Relaxed structures: amorphous Zn67Ge25In8 oxide

A learned potential made each cell by melting and quenching, and DFT then relaxed it at 0 K.

A cell of the glass, with its volume free (Ge11In4O58Zn30), relaxed in r2SCAN+rVV10:
103
Lattice="10.9963 0 0 0 10.9963 0 0 0 10.9963" pbc="T T T"
O 4.471 6.072 0.016
O 4.923 0.842 0.074
O 9.103 2.924 0.48
Zn 6.183 5.231 0.613
O 6.14 3.262 0.733
Zn 10.763 1.497 0.857
O 3.19 8.484 0.936
O 0.618 9.097 0.997
O 2.516 0.162 1.093
O 9.114 8.764 1.287
Ge 4.102 7.07 1.394
O 0.847 2.82 1.558
Zn 10.696 7.374 1.628
Zn 6.282 9.478 1.726
Ge 2.086 9.607 1.799
Zn 4.197 0.846 1.922
O 9.731 5.72 1.898
O 5.644 7.692 1.961
Zn 8.328 2.273 2.121
O 9.509 0.635 2.169
Zn 10.752 4.122 2.5
O 6.361 5.129 2.602
Ge 9.169 9.978 2.57
Zn 5.698 3.352 2.711
O 3.554 5.985 2.664
Zn 2.152 2.613 2.847
O 4.048 2.47 3.047
Zn 8.248 5.338 3.047
O 1.101 7.079 3.014
O 4.921 10.395 2.989
O 7.539 9.829 3.247
O 9.081 3.645 3.357
O 6.954 2.046 3.553
Zn 5.993 6.758 3.648
O 2.142 9.718 3.597
O 1.291 4.402 3.694
Ge 2.208 5.912 3.827
O 10.116 9.338 3.908
Zn 6.392 0.295 3.985
Zn 0.769 8.438 4.386
O 7.809 6.582 4.477
Zn 4.165 9.402 4.537
Zn 8.841 8.144 4.717
O 2.118 1.972 4.87
Zn 8.281 2.779 4.876
O 4.724 7.536 4.891
Zn 3.861 2.966 5.045
O 3.375 4.968 5.113
O 10.245 2.229 5.219
Zn 1.874 0.139 5.33
Zn 0.821 3.348 5.307
O 1.962 6.959 5.415
O 8.392 0.497 5.844
O 5.881 10.501 5.761
O 10.443 7.54 5.917
Ge 4.294 6.245 6.037
Zn 7.613 5.736 6.185
O 3.246 10.084 6.199
Ge 10.025 0.951 6.342
O 5.719 5.228 6.264
O 4.903 2.203 6.434
O 8.074 8.693 6.411
O 0.182 4.734 6.478
Ge 0.658 6.423 6.531
O 0.296 10.733 6.517
O 7.986 3.757 6.556
Ge 7.385 10.249 6.597
Zn 4.51 0.421 6.975
Zn 9.673 3.834 7.493
In 6.097 3.445 7.617
O 3.827 7.001 7.571
Zn 9.498 8.071 7.639
Zn 3.281 8.865 7.769
O 10.043 1.686 7.942
O 8.411 6.386 7.906
O 0.821 6.908 8.183
O 7.409 10.54 8.33
O 2.54 4.65 8.738
O 4.671 10.237 8.73
In 0.438 10.994 8.749
Zn 2.706 2.85 8.919
O 5.992 5.171 8.927
O 2.166 1.127 8.951
O 6.225 7.98 9.013
Zn 4.074 5.706 9.127
Ge 7.133 6.48 9.114
O 10.119 9.128 9.105
O 7.12 2.229 9.224
O 4.631 2.89 9.174
O 2.055 9.505 9.178
O 10.23 4.119 9.264
Zn 0.854 5.191 9.294
Ge 6.241 9.708 9.373
Zn 9.002 2.031 9.694
In 0.795 8.132 10.008
Zn 3.263 0.011 10.139
O 10.14 0.481 10.363
Ge 5.74 2.245 10.367
Zn 9.052 9.836 10.643
O 7.737 6.139 10.736
O 0.253 6.347 10.827
O 6.996 9.945 10.931
In 9.469 4.963 10.974

A cell of the glass, with its volume free (Ge12In2O57Zn30), relaxed in r2SCAN+rVV10:
101
Lattice="10.7979 0 0 0 10.7979 0 0 0 10.7979" pbc="T T T"
Ge 3.749 5.426 0.036
O 0.88 1.174 0.104
Zn 10.768 9.265 0.096
O 6.283 0.753 0.162
O 6.822 7.244 0.17
Zn 8.183 0.456 0.257
Zn 5.127 8.346 0.304
O 3.534 7.122 0.464
O 4.192 2.382 0.802
O 9.225 2.029 0.881
O 8.403 5.027 1.059
Zn 5.626 3.678 1.33
O 1.349 9.297 1.295
Zn 1.294 4.471 1.416
Zn 3.081 10.115 1.452
Ge 7.247 6.239 1.555
O 3.266 4.758 1.669
O 0.469 6.214 1.654
Zn 1.936 7.507 1.688
O 4.911 9.524 1.753
Zn 0.749 0.807 1.985
O 7.921 10.349 2.023
Zn 8.48 3.302 2.138
Zn 6.1 0.36 2.155
Zn 3.002 2.453 2.296
O 6.683 2.505 2.418
O 5.945 5.459 2.43
O 1.106 2.837 2.456
O 8.237 7.146 2.763
O 2.537 0.488 2.986
Zn 4.193 6.037 3.007
Zn 10.176 5.952 3.194
O 10.487 10.614 3.207
O 3.191 7.733 3.304
Ge 8.79 10.63 3.497
Zn 4.785 8.923 3.611
O 9.44 4.142 3.67
O 3.964 2.866 4.012
Zn 0.234 3.053 4.135
O 5.542 10.722 4.055
Zn 6.199 2.627 4.233
Zn 3.887 0.814 4.427
Ge 7.61 7.67 4.358
O 8.161 1.18 4.476
O 5.898 7.583 4.569
Zn 1.208 10.652 4.648
O 8.384 9.258 4.652
O 0.418 6.311 4.798
O 3.689 5.577 4.87
Zn 8.354 4.748 5.195
In 2.231 7.37 5.173
O 0.211 1.486 5.298
Ge 3.28 3.932 5.255
O 6.538 4.228 5.347
O 8.597 6.694 5.417
O 0.936 8.971 5.43
O 1.553 3.755 5.595
Zn 10.127 8.001 5.629
Zn 6.804 0.157 5.709
O 2.848 0.599 6.003
Zn 9.299 1.673 6.063
O 5.792 1.88 6.065
Zn 5.211 6.584 6.311
Zn 0.301 5.125 6.367
O 9.517 3.834 6.613
O 3.642 7.681 6.625
Zn 1.487 1.866 6.658
O 3.953 3.458 6.806
Ge 5.871 3.535 6.904
O 5.527 10.075 6.924
O 8.427 0.333 7.086
Zn 4.364 0.861 7.174
O 0.814 6.586 7.511
O 6.715 7.448 7.522
O 5.58 5.152 7.641
O 9.712 8.697 7.592
O 7.173 3.031 8.044
Ge 6.046 8.94 8.115
Ge 8.762 3.698 8.253
Zn 3.094 8.302 8.285
Ge 8.827 10.05 8.372
O 1.714 1.959 8.479
Ge 0.205 7.842 8.506
Zn 3.094 3.293 8.708
O 4.616 1.938 8.788
O 9.663 2.355 8.926
O 1.456 9.089 8.882
O 8.684 5.257 9.04
O 7.316 9.601 9.143
In 6.696 6.012 9.159
O 4.77 8.463 9.21
Zn 1.85 0.294 9.407
O 2.739 4.917 9.551
O 9.633 10.48 9.885
O 10.311 7.511 10.08
Ge 4.715 1.21 10.377
O 3.498 10.73 10.39
Ge 10.5 2.412 10.489
O 0.223 4.064 10.641
O 5.433 4.884 10.554
Zn 9.947 5.71 10.741

A cell of the glass, with its volume free (Ge11In4O58Zn30), relaxed in r2SCAN+rVV10:
103
Lattice="10.9483 0 0 0 10.9483 0 0 0 10.9483" pbc="T T T"
O 8.279 8.769 0.083
O 0.181 6.961 0.202
In 9.083 10.785 0.189
O 2.826 2.454 0.458
O 4.734 10.39 0.538
Ge 10.694 3.122 0.574
O 9.356 4.35 0.682
O 4.3 5.06 0.801
Ge 6.576 2.236 1.223
Zn 3.62 0.887 1.259
O 7.411 5.878 1.305
O 7.321 0.671 1.429
Ge 3.669 3.622 1.49
O 1.224 8.854 1.494
Zn 8.262 7.763 1.712
In 5.246 6.651 1.768
O 4.964 2.364 1.946
Ge 8.354 4.602 2.116
Zn 0.648 7.002 2.119
O 0.089 2.853 2.224
O 6.51 8.325 2.339
O 9.653 10.742 2.259
Zn 5.104 9.751 2.429
O 7.507 3.118 2.466
O 9.859 7.973 2.825
Zn 2.453 9.389 2.823
O 3.832 7.954 2.89
O 3.536 0.015 2.958
O 2.903 3.774 3.049
Ge 10.322 9.606 3.446
In 8.012 0.595 3.499
Zn 0.992 3.985 3.481
O 8.904 5.043 3.696
O 5.444 5.598 3.733
O 0.783 5.921 3.656
O 6.156 10.645 3.916
O 0.991 9.828 4.035
Zn 6.865 8.831 4.258
Zn 4.288 4.038 4.422
Zn 9.783 6.709 4.446
Zn 4.48 0.749 4.487
O 9.136 10.045 4.713
Zn 7.046 5.724 4.789
In 4.122 7.098 4.791
O 7.966 7.396 4.947
O 8.11 1.886 5.032
Zn 9.101 3.472 4.965
O 0.072 3.43 5.236
O 4.774 2.452 5.358
Zn 1.523 6.271 5.514
O 3.344 5.319 5.566
O 0.078 7.674 5.63
O 5.573 8.198 5.652
Zn 1.879 9.779 5.813
Zn 6.582 2.535 6.006
O 7.537 4.352 6.096
O 2.689 7.988 6.137
O 3.551 10.931 6.114
Zn 9.69 10.365 6.549
O 9.429 6.007 6.694
Zn 7.354 8.153 6.706
Zn 4.868 9.657 6.697
O 6.823 10.098 6.915
Ge 0.353 3.618 6.961
O 0.53 10.083 7.107
O 1.323 5.027 7.241
Ge 10.347 7.468 7.216
Zn 3.808 1.466 7.349
Zn 3.361 4.838 7.45
O 8.93 0.754 7.738
Ge 8.37 4.944 7.682
O 9.095 8.605 7.704
O 6.096 1.642 7.779
O 9.641 3.621 7.754
O 0.895 2.233 7.914
Ge 7.26 0.328 8.106
Zn 2.428 7.723 8.067
O 3.805 3.202 8.347
O 6.787 7.243 8.347
O 3.865 6.396 8.523
O 0.532 7.216 8.518
O 6.93 4.544 8.637
O 4.661 9.059 8.559
Zn 10.026 1.927 8.743
Zn 1.168 10.696 8.733
Zn 5.637 3.151 8.999
Ge 5.184 7.422 9.041
O 2.814 0.686 9.065
O 9.028 5.858 9.269
Zn 8.405 7.755 9.422
Zn 2.245 2.622 9.499
Zn 0.033 5.645 9.698
O 2.236 8.813 9.729
O 7.3 10.87 9.804
Zn 3.711 10.127 9.888
O 10.813 9.973 10.164
O 0.742 3.909 10.285
Zn 7.639 4.918 10.418
O 9.949 1.75 10.656
O 6.641 3.098 10.688
Ge 0.813 8.584 10.746
O 5.49 7.61 10.769
Zn 6.365 9.462 10.897
